Relaxed structures from a DFT study of one NH3 molecule in amorphous SiOCN with 11% H (modelled as Si40O40N18C10H14)

They can include metastable forms, forms that only their symmetry keeps from distorting, and reference structures, such as a clean host or a free molecule. Many lattices were held, and may come from another functional. Learned potentials proposed many of the starting structures, and made any amorphous part.

A cell of the film with one added NH3 (10 C, 17 H, 19 N, 40 O and 40 Si atoms), relaxed in r2SCAN+rVV10:
126
Lattice="11.8071 -0.0246 -0.1788 -0.0242 11.4162 0.0065 -0.1796 0.0069 11.4107" pbc="T T T"
O 10.579 7.384 -0.146
O 5.901 7.718 -0.054
Si 10.055 10.129 -0.101
Si 5.217 6.206 -0.033
C 0.74 0.795 0.052
C 2.251 3.482 0.052
Si 7.711 4.765 0.349
Si 9.021 7.556 0.295
C 3.33 6.577 0.356
Si 10.779 3.929 0.472
N 1.548 9.348 0.644
C 4.286 9.602 0.648
H 3.845 10.592 0.556
O 4.029 1.29 0.768
Si 1.281 2.334 1.105
N 6.114 5.099 1.061
Si 2.963 8.413 1.133
Si 2.647 5.109 1.328
H 5.144 9.649 1.331
C 9.188 4.312 1.384
N 10.855 10.017 1.416
Si 0.697 10.67 1.374
H 6.862 0.635 1.544
O 11.759 3.08 1.508
H 9.041 3.357 1.911
H 7.656 10.695 1.925
N 9.191 7.698 1.987
H 9.299 5.093 2.149
N 7.281 0.126 2.323
Si 3.87 1.664 2.333
O 2.313 2.214 2.4
Si 5.406 4.254 2.424
O 3.867 4.762 2.381
H 0.331 5.399 2.389
Si 10.475 8.736 2.508
O 5.153 2.624 2.559
H 8.355 7.802 2.557
C 1.374 5.53 2.671
O 2.718 8.087 2.705
O 1.285 11.095 2.84
O 0.033 7.94 2.907
H 6.49 11.254 2.937
Si 1.445 7.265 3.309
O 3.813 0.442 3.394
H 1.583 4.797 3.462
H 8.382 1.769 3.632
N 6.379 4.441 3.794
O 9.91 9.257 3.941
H 9.296 3.24 4.038
H 6.685 5.389 4.012
Si 2.353 0.05 4.078
C 8.616 2.48 4.446
H 1.669 2.307 4.582
O 10.373 0.272 4.896
O 1.571 7.556 4.913
O 2.566 10.077 4.901
Si 7.068 3.365 4.976
C 1.695 1.398 5.199
Si 10.44 10.104 5.202
H 0.638 1.14 5.338
Si 1.6 9.015 5.64
Si 9.551 1.47 5.668
O 6.028 2.317 5.688
O 0.133 9.68 5.705
H 8.879 7.593 5.777
O 7.503 4.435 6.09
H 0.737 6.332 6.165
N 8.092 7.107 6.2
O 9.491 9.754 6.471
O 10.684 2.25 6.559
O 9.962 5.064 6.624
O 8.497 0.721 6.67
Si 8.415 5.517 6.805
Si 2.336 1.94 6.882
N 0.759 5.682 6.942
N 6.816 9.774 6.944
O 3.898 1.568 7.022
O 2.38 3.564 7.059
O 5.592 7.349 7.135
O 2.071 8.712 7.132
Si 5.45 1.967 7.167
Si 7.045 8.068 7.169
Si 8.32 10.622 7.207
O 3.577 5.899 7.258
Si 2.214 5.085 7.582
Si 11.212 5.167 7.655
O 4.061 10.295 7.765
O 6.067 0.652 7.891
Si 11.509 2.137 7.958
N 1.217 1.328 8.108
O 5.813 3.208 8.142
Si 5.639 10.514 8.054
Si 4.601 6.699 8.254
O 7.995 5.378 8.363
Si 2.874 9.349 8.37
N -0.033 3.761 8.726
O 10.681 6.246 8.777
N 7.578 7.917 8.822
O 8.481 10.509 8.822
O 10.666 1.172 8.959
N 2.099 5.307 9.307
C 3.695 7.992 9.291
N 1.77 10.218 9.401
Si 7.314 6.368 9.453
Si 1.634 0.511 9.63
Si 5.842 3.904 9.594
C 5.524 5.722 9.575
Si 7.623 9.397 9.674
N 5.959 9.92 9.663
O 3.085 1.229 9.833
Si 0.994 4.26 10.122
Si 2.437 6.828 10.076
N 0.883 7.58 10.101
Si 11.311 6.57 10.237
O 11.052 9.798 10.187
Si 0.773 9.242 10.445
O 4.729 3.16 10.497
O 7.217 3.741 10.507
Si 4.867 8.896 10.54
Si 10.637 1.255 10.581
O 10.165 2.777 10.839
Si 3.464 2.327 10.957
N 8.002 6.262 11.018
O 9.477 0.273 11.122
N 8.472 9.159 11.13
N -0.177 5.081 11.17

A cell of the film with one added NH3 (10 C, 17 H, 19 N, 40 O and 40 Si atoms), relaxed in r2SCAN+rVV10:
126
Lattice="11.8071 -0.0246 -0.1788 -0.0242 11.4162 0.0065 -0.1796 0.0069 11.4107" pbc="T T T"
O 10.573 7.374 -0.14
O 5.897 7.715 -0.051
Si 10.051 10.116 -0.105
Si 5.221 6.198 -0.032
C 0.745 0.795 0.052
C 2.261 3.483 0.054
Si 7.716 4.73 0.349
Si 9.01 7.546 0.293
C 3.33 6.581 0.356
H 6.524 1.728 0.487
Si 10.783 3.937 0.468
H 8.098 1.34 0.608
N 1.546 9.349 0.647
H 3.845 10.594 0.563
C 4.286 9.603 0.654
O 4.055 1.321 0.794
N 6.109 5.07 1.048
N 7.323 1.768 1.118
Si 1.28 2.335 1.102
Si 2.961 8.413 1.137
Si 2.654 5.116 1.334
H 5.142 9.646 1.339
C 9.223 4.376 1.383
N 10.848 10.017 1.415
Si 0.691 10.666 1.378
O 11.759 3.081 1.5
H 7.091 1.138 1.885
H 9.072 3.47 1.978
N 9.177 7.704 1.986
H 9.35 5.223 2.072
Si 3.846 1.663 2.364
O 2.289 2.203 2.406
Si 5.41 4.242 2.429
O 3.877 4.782 2.382
H 0.332 5.393 2.386
H 8.334 7.839 2.539
Si 10.465 8.734 2.505
O 5.091 2.635 2.664
C 1.373 5.529 2.671
O 2.708 8.088 2.709
O 0.022 7.935 2.905
O 1.259 11.084 2.853
Si 1.435 7.263 3.309
O 3.784 0.419 3.395
H 1.584 4.798 3.462
H 8.456 1.843 3.597
N 6.399 4.448 3.786
O 9.903 9.26 3.94
H 6.739 5.39 3.973
Si 2.333 0.037 4.086
H 9.319 3.287 4.097
C 8.64 2.501 4.458
H 1.627 2.289 4.588
O 10.36 0.267 4.893
O 1.556 7.549 4.915
O 2.55 10.067 4.911
Si 7.07 3.373 4.972
C 1.679 1.386 5.21
Si 10.433 10.097 5.207
H 0.63 1.112 5.371
Si 1.588 9.004 5.649
Si 9.56 1.469 5.68
O 6.041 2.312 5.678
O 0.121 9.671 5.719
H 8.862 7.595 5.751
O 7.515 4.43 6.091
H 0.734 6.323 6.16
N 8.089 7.11 6.198
O 9.482 9.754 6.474
O 10.698 2.244 6.562
O 9.964 5.065 6.625
O 8.498 0.725 6.676
Si 8.417 5.522 6.804
Si 2.339 1.94 6.882
N 0.759 5.68 6.943
N 6.812 9.777 6.949
O 3.902 1.568 7.008
O 2.384 3.564 7.057
O 5.585 7.354 7.13
O 2.064 8.703 7.139
Si 5.453 1.969 7.155
Si 7.04 8.069 7.168
Si 8.313 10.625 7.213
O 3.575 5.904 7.251
Si 2.217 5.087 7.579
Si 11.213 5.168 7.657
O 4.055 10.299 7.764
O 6.065 0.657 7.893
Si 11.521 2.139 7.964
N 1.23 1.334 8.121
O 5.806 3.22 8.119
Si 5.633 10.517 8.056
Si 4.596 6.704 8.25
O 7.994 5.387 8.357
Si 2.872 9.35 8.371
N -0.028 3.762 8.729
O 10.681 6.246 8.778
N 7.569 7.916 8.821
O 8.476 10.512 8.827
O 10.672 1.174 8.96
N 2.106 5.308 9.305
C 3.693 7.995 9.292
N 1.768 10.218 9.402
Si 7.309 6.365 9.456
Si 1.641 0.509 9.64
Si 5.844 3.912 9.573
C 5.513 5.724 9.569
Si 7.617 9.394 9.673
N 5.954 9.922 9.665
O 3.095 1.215 9.858
Si 1.004 4.263 10.122
Si 2.438 6.83 10.076
N 0.882 7.579 10.103
Si 11.31 6.568 10.24
O 11.051 9.795 10.186
Si 0.773 9.241 10.446
O 4.755 3.134 10.485
O 7.235 3.764 10.454
Si 4.865 8.895 10.544
Si 10.65 1.257 10.58
O 10.157 2.77 10.85
Si 3.475 2.331 10.966
N 7.986 6.254 11.023
O 9.487 0.269 11.116
N 8.471 9.15 11.122
N -0.166 5.08 11.165

A cell of the film with one added NH3 (10 C, 17 H, 19 N, 40 O and 40 Si atoms), relaxed in r2SCAN+rVV10:
126
Lattice="11.8071 -0.0246 -0.1788 -0.0242 11.4162 0.0065 -0.1796 0.0069 11.4107" pbc="T T T"
O 10.668 7.389 -0.097
O 5.989 7.728 -0.053
Si 10.127 10.133 -0.092
Si 5.302 6.217 -0.027
C 0.816 0.803 0.05
C 2.335 3.488 0.054
Si 7.797 4.773 0.345
Si 9.098 7.56 0.307
C 3.424 6.592 0.362
Si 10.86 3.938 0.481
N 1.633 9.366 0.648
H 3.932 10.605 0.557
C 4.374 9.616 0.652
O 4.1 1.291 0.766
Si 1.368 2.337 1.104
N 6.202 5.107 1.061
Si 3.049 8.432 1.14
Si 2.745 5.121 1.319
H 5.229 9.663 1.338
C 9.262 4.308 1.379
N 10.929 10.024 1.425
Si 0.77 10.677 1.38
O 0.034 3.101 1.691
H 9.107 3.329 1.855
N 9.256 7.707 1.997
H 9.391 5.04 2.188
Si 3.955 1.663 2.332
O 2.397 2.221 2.4
Si 5.495 4.25 2.416
O 3.958 4.755 2.371
H 0.439 5.418 2.395
Si 10.551 8.733 2.512
O 5.242 2.62 2.558
C 1.487 5.554 2.645
H 8.418 7.838 2.558
O 2.803 8.114 2.713
O 1.353 11.109 2.847
O 0.12 7.956 2.909
Si 1.531 7.278 3.305
O 3.885 0.447 3.397
H 1.721 4.826 3.431
H 11.404 3.71 3.571
H 8.228 1.48 3.774
H 9.208 2.933 3.762
N 6.465 4.433 3.791
O 9.987 9.257 3.948
H 6.809 5.37 3.995
Si 2.426 0.062 4.08
N 11.071 4.481 4.151
C 8.581 2.312 4.405
H 1.778 2.327 4.58
O 10.463 0.257 4.923
H 10.474 4.097 4.877
H 0.071 4.843 4.855
O 1.662 7.557 4.913
O 2.637 10.092 4.909
Si 7.119 3.329 4.96
C 1.771 1.418 5.196
Si 10.523 10.082 5.219
H 0.706 1.182 5.316
Si 1.687 9.014 5.642
Si 9.609 1.44 5.676
O 6.054 2.331 5.697
H 8.866 7.539 5.65
O 0.212 9.659 5.723
O 7.675 4.363 6.051
N 8.133 7.086 6.19
H 0.81 6.46 6.284
O 9.567 9.737 6.482
O 10.716 2.268 6.562
O 8.566 0.704 6.689
O 10.034 5.087 6.693
Si 8.477 5.507 6.803
Si 2.391 1.957 6.887
N 6.891 9.772 6.947
O 2.42 3.586 7.048
N 0.823 5.719 6.976
O 3.948 1.588 7.057
O 5.651 7.362 7.143
O 2.159 8.705 7.133
Si 5.504 1.976 7.183
Si 7.111 8.065 7.167
Si 8.397 10.604 7.218
O 3.648 5.905 7.269
Si 2.282 5.101 7.597
Si 11.284 5.202 7.707
O 4.136 10.301 7.765
O 6.131 0.658 7.89
Si 11.562 2.156 7.96
N 1.269 1.346 8.108
O 5.886 3.221 8.143
Si 5.714 10.517 8.054
O 8.015 5.372 8.344
Si 4.669 6.709 8.265
Si 2.951 9.357 8.373
N 0.038 3.778 8.737
O 10.743 6.271 8.825
N 7.656 7.916 8.815
O 8.561 10.505 8.83
O 10.724 1.187 8.96
N 2.18 5.315 9.323
C 3.769 8.004 9.3
N 1.838 10.228 9.394
Si 7.382 6.374 9.453
Si 1.699 0.521 9.627
Si 5.918 3.913 9.598
C 5.593 5.73 9.585
Si 7.701 9.392 9.677
N 6.039 9.92 9.66
O 3.151 1.24 9.828
Si 1.075 4.267 10.135
Si 2.519 6.839 10.089
N 0.965 7.588 10.121
O 11.129 9.803 10.197
Si 11.395 6.584 10.278
O 4.809 3.161 10.498
O 7.296 3.751 10.503
Si 4.949 8.905 10.546
Si 0.852 9.254 10.451
Si 10.712 1.262 10.583
O 10.254 2.787 10.843
Si 3.542 2.329 10.957
N 8.088 6.267 11.01
O 9.555 0.28 11.13
N 8.555 9.153 11.125
N -0.089 5.087 11.188

A cell of the film with one added NH3 (10 C, 17 H, 19 N, 40 O and 40 Si atoms), relaxed in r2SCAN+rVV10:
126
Lattice="11.8071 -0.0246 -0.1788 -0.0242 11.4162 0.0065 -0.1796 0.0069 11.4107" pbc="T T T"
Si 10.009 10.051 -0.07
C 0.691 0.725 0.036
C 2.185 3.401 0.025
Si 5.16 6.136 -0.026
O 5.848 7.644 -0.042
Si 7.668 4.696 0.345
Si 8.983 7.489 0.319
C 3.276 6.504 0.371
Si 10.726 3.851 0.462
N 1.521 9.306 0.632
H 3.805 10.522 0.579
O 3.967 1.211 0.748
C 4.243 9.532 0.672
Si 1.229 2.255 1.09
N 6.068 5.019 1.057
Si 2.903 8.36 1.168
Si 2.566 5.017 1.294
C 9.141 4.242 1.381
H 5.101 9.575 1.356
N 10.831 9.934 1.431
Si 0.654 10.604 1.371
O 11.704 2.996 1.493
H 9 3.296 1.92
N 9.216 7.616 2.007
H 9.265 5.035 2.132
H 0.266 5.446 2.233
Si 3.824 1.574 2.315
O 3.809 4.622 2.32
O 2.272 2.144 2.378
Si 5.359 4.138 2.382
O 5.13 2.513 2.541
Si 10.589 8.579 2.496
C 1.282 5.426 2.615
H 8.401 7.792 2.59
O 0.139 7.77 2.723
O 2.702 8.066 2.744
O 1.226 11.052 2.837
H 1.35 4.589 3.322
O 3.752 0.373 3.395
Si 1.535 7.11 3.437
H 8.314 1.782 3.611
N 6.261 4.383 3.797
H 3.818 5.955 3.779
H 6.624 5.323 3.955
O 10.135 9.085 3.985
Si 2.285 0.013 4.075
H 9.204 3.231 4.081
C 8.52 2.457 4.456
N 3.135 6.271 4.466
H 1.668 2.299 4.569
O 10.184 0.209 4.803
O 1.125 7.706 4.944
O 2.468 10.056 4.931
Si 6.964 3.327 4.99
H 2.909 5.445 5.019
H 3.596 6.916 5.109
C 1.639 1.386 5.179
Si 10.399 10.075 5.216
H 0.569 1.169 5.29
Si 9.449 1.404 5.656
O 5.943 2.266 5.698
Si 1.435 9.085 5.709
H 8.827 7.55 5.817
O 0.083 9.929 5.966
O 7.408 4.404 6.092
N 8.031 7.055 6.211
H 0.692 6.392 6.266
O 9.367 9.69 6.411
O 10.614 2.145 6.536
O 9.889 4.984 6.614
O 8.408 0.663 6.676
Si 8.349 5.463 6.811
Si 2.27 1.881 6.879
N 0.708 5.6 6.907
O 3.828 1.494 7.021
N 6.73 9.708 6.959
O 2.342 3.509 7.067
O 5.522 7.27 7.129
O 2.046 8.634 7.121
Si 5.376 1.9 7.179
Si 6.974 8.006 7.182
Si 8.235 10.557 7.202
O 3.509 5.838 7.289
Si 2.143 5.018 7.613
Si 11.154 5.095 7.627
O 4.001 10.237 7.787
O 6.001 0.593 7.907
Si 11.44 2.055 7.941
N 1.154 1.265 8.099
O 5.741 3.147 8.145
Si 5.575 10.454 8.081
Si 4.546 6.637 8.28
O 7.946 5.318 8.372
Si 2.818 9.281 8.379
N -0.091 3.688 8.691
O 10.645 6.186 8.745
N 7.505 7.853 8.833
O 8.425 10.432 8.813
O 10.6 1.098 8.951
N 2.031 5.246 9.323
C 3.642 7.929 9.307
N 1.702 10.151 9.387
Si 7.262 6.305 9.468
Si 1.575 0.441 9.62
Si 5.785 3.837 9.6
C 5.471 5.653 9.585
Si 7.573 9.333 9.691
N 5.907 9.857 9.684
O 3.032 1.157 9.809
Si 0.922 4.181 10.107
Si 2.381 6.767 10.096
N 0.83 7.516 10.105
Si 11.257 6.499 10.218
O 10.996 9.729 10.197
Si 0.719 9.179 10.45
O 4.673 3.093 10.505
O 7.166 3.676 10.503
Si 10.584 1.177 10.575
Si 4.816 8.833 10.564
O 10.109 2.7 10.828
Si 3.404 2.25 10.941
N 11.559 4.976 10.962
N 7.95 6.2 11.034
O 9.434 0.196 11.139
N 8.424 9.085 11.144
O 10.342 7.317 11.236

A cell of the film with one added NH3 (10 C, 17 H, 19 N, 40 O and 40 Si atoms), relaxed in r2SCAN+rVV10:
126
Lattice="11.2097 -0.1051 0.1623 -0.1026 11.5566 -0.0833 0.1609 -0.0828 11.475" pbc="T T T"
H 6.254 1.805 0.147
Si 4.414 4.372 0.136
Si 5.154 7.079 0.171
C 6.137 0.726 0.339
O 11.18 1.125 0.54
O 10.28 9.072 0.475
Si 3.455 9.287 0.482
Si 0.546 9.853 0.462
Si 8.234 7.2 0.609
N 1.842 8.733 0.599
C 6.685 6.175 0.741
Si 7.907 0.302 0.906
Si 4.338 0.588 0.948
H 0.242 3.715 1.088
O 4.495 8.208 1.119
O 8.773 1.654 1.29
O 3.823 10.638 1.325
H 1.685 8.129 1.408
Si 10.347 1.648 1.807
N 4.824 4.267 1.882
O 0.529 10.427 2.014
N 11.189 3.11 2.097
O 8.884 7.167 2.062
O 7.787 10.863 2.112
O 4.064 1.705 2.162
Si 6.133 5.36 2.287
N 7.599 4.641 2.836
Si 4.474 3.041 3.094
Si 8.74 5.931 3.09
N 10.415 0.699 3.218
O 10.131 5.2 3.259
Si 11.133 3.971 3.536
O 5.772 6.468 3.461
O 6.876 8.884 3.52
Si 7.921 10.132 3.548
Si 10.862 10.69 3.495
H 0.741 7.905 3.819
N 9.552 9.576 3.836
O 8.353 2.077 3.92
O 5.915 2.825 3.852
Si 7.427 3.391 4.01
O 1.122 4.989 3.963
Si 6.678 7.509 4.354
Si 9.767 1.566 4.534
H 2.36 3.005 4.544
C 8.414 6.869 4.582
O 10.702 2.905 4.688
C 3.398 3.314 4.729
C 0.278 7.692 4.793
O 0.51 10.922 4.761
O 7.447 11.042 4.807
Si 9.686 8.207 4.92
H 3.822 2.465 5.298
Si 0.6 5.909 5.258
N 7.889 4.081 5.503
H 0.789 8.355 5.508
O 5.874 7.854 5.73
Si 8.709 5.57 5.79
N 9.664 0.567 5.903
O 4.123 5.985 6.014
H 5.47 -0.064 6.24
Si 3.186 4.647 6.174
N 10.368 5.265 6.205
O 1.755 5.462 6.312
Si 11.169 -0.119 6.4
Si 7.979 0.109 6.377
O 9.208 8.643 6.437
O 7.407 1.647 6.635
O 0.741 1.278 6.843
Si 4.858 7.196 6.814
H 5.891 10.078 6.811
N 6.024 11.094 6.829
Si 7.793 3.177 6.952
O 7.957 6.151 7.074
O 0.07 10.416 7.337
O 3.346 3.857 7.63
O 4.152 8.473 7.55
O 8.424 10.803 7.611
H 2.991 11.275 7.564
Si 10.521 4.494 7.734
H 1.606 7.645 7.824
H 5.738 11.418 7.756
N 9.203 3.413 7.926
N 6.578 3.912 7.935
Si 8.706 9.228 7.86
O 0.579 3.657 7.96
O 5.527 6.39 8.026
Si 6.905 5.581 8.143
Si 0.599 2.059 8.271
O 7.231 8.733 8.439
N 3.183 10.888 8.484
C 1.67 8.314 8.689
O 10.587 5.712 8.841
Si 3.29 9.198 8.763
Si 0.313 9.563 8.753
N 2.077 1.715 9.045
O 4.785 2.122 8.98
Si 3.321 2.916 8.991
C 9.842 8.663 9.223
Si 6.169 2.911 9.26
O 7.51 1.945 9.429
N 10.428 1.571 9.487
Si 9.021 2.631 9.478
C 7.774 6.193 9.585
Si 9.572 6.721 9.591
H 1.532 7.695 9.588
Si 2.493 0.225 9.844
Si 7.068 7.871 9.805
O 5.537 7.74 10.226
C 0.776 10.77 10.215
O 3.756 9.421 10.341
N 6.002 3.917 10.641
Si 10.681 0.349 10.701
C 3.1 3.615 10.736
H 2.404 4.465 10.727
H 6.242 0.208 10.801
N 8.804 3.782 10.778
Si 7.423 4.89 10.875
Si 9.289 9.421 10.858
N 9.056 11.116 11.031
O 3.452 0.676 11.128
H 9.658 4.252 11.078
H 2.594 2.788 11.235
O 9.705 6.503 11.23
N 7.886 8.528 11.235
O 4.193 5.87 11.431

A cell of the film with one added NH3 (10 C, 17 H, 19 N, 40 O and 40 Si atoms), relaxed in r2SCAN+rVV10:
126
Lattice="11.2097 -0.1051 0.1623 -0.1026 11.5566 -0.0833 0.1609 -0.0828 11.475" pbc="T T T"
Si 4.419 4.353 0.15
H 6.247 1.81 0.177
Si 5.143 7.063 0.184
C 6.142 0.728 0.363
Si 0.535 9.831 0.439
O 11.202 1.155 0.506
O 10.267 9.055 0.452
Si 3.442 9.266 0.486
Si 8.219 7.206 0.601
N 1.828 8.713 0.616
C 6.685 6.162 0.74
Si 7.914 0.326 0.946
Si 4.332 0.572 0.95
H 0.301 3.722 1.037
O 4.487 8.193 1.133
O 8.8 1.676 1.308
O 3.817 10.62 1.328
H 1.662 8.134 1.441
Si 10.388 1.679 1.78
N 0.03 3.248 1.895
N 4.841 4.245 1.895
O 0.502 10.413 1.992
O 8.853 7.196 2.062
O 4.06 1.684 2.175
O 7.774 10.936 2.2
Si 6.141 5.35 2.289
N 7.61 4.635 2.846
Si 4.485 3.018 3.104
Si 8.741 5.946 3.08
N 10.484 0.735 3.198
O 10.15 5.24 3.183
O 5.787 6.475 3.447
Si 11.176 4.038 3.475
Si 10.873 10.703 3.48
O 6.869 8.912 3.572
Si 7.896 10.166 3.616
O 5.938 2.78 3.844
O 8.393 2.069 3.946
O 1.137 5.066 3.936
H 0.763 7.961 3.889
N 9.541 9.626 3.88
Si 7.438 3.375 4.007
Si 6.673 7.509 4.367
Si 9.855 1.628 4.491
H 2.356 3.026 4.511
O 10.754 2.974 4.637
C 8.418 6.866 4.584
C 3.398 3.303 4.729
O 0.572 10.928 4.724
C 0.269 7.719 4.841
H 3.357 11.268 4.799
Si 9.673 8.222 4.938
O 7.411 11.04 4.932
H 4.926 0.293 5.319
H 3.772 2.435 5.304
Si 0.597 5.924 5.267
N 7.88 4.055 5.509
H 0.754 8.364 5.59
H 4.414 10.33 5.62
N 4.04 11.279 5.557
O 5.863 7.821 5.736
Si 8.696 5.556 5.789
N 9.798 0.623 5.869
O 4.103 5.975 6.012
Si 0.088 0.002 6.216
Si 3.18 4.631 6.181
N 10.358 5.256 6.193
Si 8.209 0.201 6.31
O 1.737 5.434 6.315
O 9.161 8.665 6.437
O 7.404 1.583 6.647
O 0.814 1.307 6.834
Si 4.838 7.184 6.82
Si 7.77 3.147 6.957
O 7.934 6.129 7.069
O 0.049 10.436 7.316
O 8.251 10.817 7.539
O 3.336 3.852 7.642
O 4.112 8.44 7.552
H 3.339 11.298 7.563
Si 10.504 4.489 7.728
H 1.582 7.641 7.822
Si 8.623 9.25 7.844
N 9.193 3.39 7.91
N 6.563 3.884 7.937
O 0.559 3.66 7.978
O 5.503 6.363 8.027
Si 6.883 5.561 8.14
Si 0.614 2.061 8.278
O 7.182 8.73 8.445
N 3.144 10.87 8.476
C 1.638 8.314 8.684
Si 0.295 9.573 8.738
O 10.556 5.722 8.821
Si 3.271 9.196 8.757
O 4.771 2.115 9.006
Si 3.318 2.914 9.007
N 2.069 1.725 9.076
C 9.8 8.704 9.198
Si 6.161 2.885 9.272
O 7.513 1.934 9.437
N 10.42 1.544 9.461
Si 9.02 2.619 9.473
C 7.754 6.189 9.577
Si 9.543 6.734 9.573
H 1.49 7.696 9.582
Si 2.501 0.215 9.826
Si 7.037 7.865 9.806
O 5.513 7.712 10.235
C 0.77 10.761 10.208
O 3.726 9.375 10.348
N 6.005 3.904 10.648
Si 10.684 0.343 10.696
H 6.267 0.216 10.821
C 3.101 3.603 10.758
N 8.813 3.782 10.763
H 2.401 4.449 10.766
Si 7.422 4.884 10.87
Si 9.266 9.429 10.853
O 3.447 0.661 11.135
H 9.666 4.264 11.05
N 9.059 11.125 11.073
H 2.605 2.763 11.247
O 9.689 6.516 11.214
N 7.862 8.533 11.23
O 4.186 5.849 11.46

A cell of the film with one added NH3 (10 C, 17 H, 19 N, 40 O and 40 Si atoms), relaxed in r2SCAN+rVV10:
126
Lattice="11.2097 -0.1051 0.1623 -0.1026 11.5566 -0.0833 0.1609 -0.0828 11.475" pbc="T T T"
Si 4.438 4.326 0.137
H 6.261 1.815 0.162
Si 5.125 7.042 0.171
C 6.155 0.734 0.347
N 0.729 5.652 0.309
O -0.002 1.25 0.352
O 10.269 9.045 0.436
Si 0.528 9.845 0.439
H 1.684 5.957 0.501
Si 3.45 9.268 0.482
Si 8.189 7.217 0.602
C 6.673 6.159 0.732
H 0.105 6.371 0.674
N 1.832 8.741 0.652
Si 7.922 0.332 0.942
Si 4.355 0.565 0.943
H 0.226 3.884 1.096
O 4.468 8.166 1.123
O 8.807 1.68 1.299
O 3.868 10.607 1.319
H 1.688 8.275 1.551
Si 10.397 1.701 1.78
N 0.003 3.271 1.901
N 4.847 4.239 1.885
O 8.868 7.176 2.046
O 0.482 10.417 1.99
O 4.077 1.679 2.158
O 7.775 10.938 2.191
Si 6.141 5.347 2.285
N 7.614 4.638 2.838
Si 4.492 3.01 3.094
Si 8.742 5.944 3.087
N 10.488 0.747 3.199
O 10.147 5.244 3.252
O 5.786 6.474 3.439
Si 11.177 4.028 3.494
Si 10.863 10.714 3.482
O 6.866 8.91 3.555
Si 7.889 10.169 3.609
O 5.945 2.792 3.838
O 8.402 2.078 3.943
O 1.146 5.061 3.943
H 0.749 7.951 3.872
N 9.535 9.629 3.874
Si 7.445 3.38 4.003
Si 6.668 7.513 4.361
Si 9.861 1.636 4.495
H 2.362 2.997 4.498
C 8.411 6.876 4.581
O 10.767 2.972 4.674
C 3.4 3.286 4.715
O 0.558 10.926 4.729
C 0.267 7.72 4.833
Si 9.669 8.228 4.934
O 7.405 11.042 4.921
H 3.793 2.421 5.282
Si 0.602 5.924 5.268
N 7.891 4.062 5.504
H 0.763 8.377 5.565
O 5.858 7.815 5.729
Si 8.703 5.564 5.786
N 9.787 0.626 5.87
O 4.109 5.953 5.99
Si 3.18 4.614 6.168
N 10.364 5.271 6.206
Si 8.194 0.204 6.299
O 1.743 5.428 6.319
Si 11.282 -0.099 6.377
O 9.159 8.672 6.435
O 7.403 1.592 6.642
O 0.811 1.308 6.83
Si 4.828 7.171 6.8
Si 7.782 3.151 6.95
O 7.935 6.135 7.065
O 0.048 10.444 7.319
O 4.084 8.41 7.543
O 8.231 10.821 7.53
O 3.345 3.824 7.627
H 3.238 11.302 7.581
Si 10.511 4.494 7.733
H 1.546 7.612 7.845
Si 8.604 9.256 7.836
N 9.204 3.392 7.909
N 6.573 3.883 7.929
O 0.568 3.666 7.995
O 5.492 6.354 8.012
Si 6.876 5.562 8.127
Si 0.622 2.062 8.279
O 7.164 8.734 8.441
N 3.151 10.848 8.482
C 1.614 8.306 8.689
Si 3.257 9.166 8.748
Si 0.277 9.573 8.736
O 10.556 5.726 8.836
O 4.805 2.084 8.972
Si 3.349 2.879 8.989
N 2.087 1.699 9.055
C 9.78 8.71 9.19
Si 6.181 2.875 9.259
O 7.534 1.932 9.429
N 10.433 1.546 9.465
Si 9.036 2.623 9.472
C 7.737 6.192 9.566
Si 9.516 6.743 9.553
H 1.466 7.714 9.606
Si 2.496 0.199 9.835
Si 7.02 7.868 9.801
O 5.496 7.701 10.226
C 0.765 10.757 10.205
O 3.702 9.357 10.339
N 6.024 3.895 10.636
Si 10.687 0.346 10.703
C 3.155 3.532 10.741
H 6.285 0.219 10.807
N 8.828 3.787 10.761
H 2.418 4.335 10.757
H 0.776 5.644 10.772
Si 9.256 9.43 10.849
Si 7.434 4.883 10.862
O 3.455 0.626 11.13
H 9.685 4.223 11.105
N 9.063 11.125 11.069
H 2.676 2.688 11.235
O 9.644 6.539 11.194
N 7.841 8.546 11.229
O 4.172 5.82 11.442
